Relaxed point defects in Ca2Ti3O8 (C2/m)

Each is one defect in a periodic cell, named by the atoms that it adds and removes. Nearby atoms may have rearranged, and its site needn't be the most stable one. Unless it was free, the lattice is the bulk crystal's, which may come from another functional.

One interstitial Li atom (Ca10LiO40Ti15), relaxed in r2SCAN with the lattice free:
66
Lattice="-7.3697 -3.0205 4.7001 -5.2682 -6.0368 14.2005 -20.3496 3.0138 9.3687" pbc="T T T"
O -6.057 -1.597 4.233
Li -7.374 0.006 4.7
O -8.693 -1.594 5.165
O -6.987 -3.011 6.617
O -12.599 -0.027 6.596
Ti -13.869 1.608 7.035
Ti -8.276 -1.421 7.084
O -3.888 -3.021 7.301
O -9.519 -2.98 7.505
Ca -5.763 -3.011 8.651
O -7.763 -4.338 8.929
O -13.426 -1.414 8.936
Ti -9.092 -3.01 9.45
Ti -14.748 0.017 9.394
Ti -20.35 3.009 9.376
O -10.454 -4.348 9.92
O -10.458 -1.662 9.941
O -16.061 -1.411 9.868
Ca -18.101 -0.004 10.148
Ca -12.326 -3.013 10.236
O -8.732 -3.009 11.35
O -14.381 -3.012 11.409
O -19.994 0.002 11.49
Ti -21.229 1.418 11.735
Ti -10.004 -4.653 11.794
Ti -15.616 -1.6 11.784
O -16.856 -3.01 12.038
O -22.474 0.004 11.98
O -11.285 -3.015 12.252
Ca -24.367 0.01 13.322
Ca -18.754 -3.025 13.353
O -15.118 -4.686 13.624
O -20.743 -1.714 13.605
O -9.559 -4.362 13.661
O -23.476 -1.717 14.585
O -17.846 -1.327 14.636
O -12.268 -4.358 14.678
Ca -8.633 -6.02 14.948
Ca -14.254 -3.013 14.95
O -21.725 -3.013 16.025
O -10.53 -6.035 16.264
O -16.129 -3.003 16.3
Ti -11.771 -7.445 16.517
Ti -17.382 -4.392 16.507
Ti -22.986 -1.439 16.469
O -18.626 -2.998 16.741
O -13.005 -6.033 16.893
O -24.263 -3.028 16.905
Ca -15.06 -6.031 18.065
Ca -20.51 -3.006 18.086
O -22.501 -4.354 18.332
O -22.52 -1.683 18.334
O -16.932 -4.697 18.382
Ti -23.868 -3.015 18.835
Ti -18.295 -6.035 18.851
O -25.235 -1.677 19.338
O -19.624 -4.707 19.373
Ca -27.226 -3.025 19.585
O -23.473 -3.003 20.765
O -29.11 -3.033 20.93
Ti -19.111 -7.624 21.217
Ti -24.75 -4.591 21.201
O -26.012 -3.017 21.645
O -20.4 -6.033 21.684
O -24.26 -4.314 23.085
O -26.993 -4.317 24.065
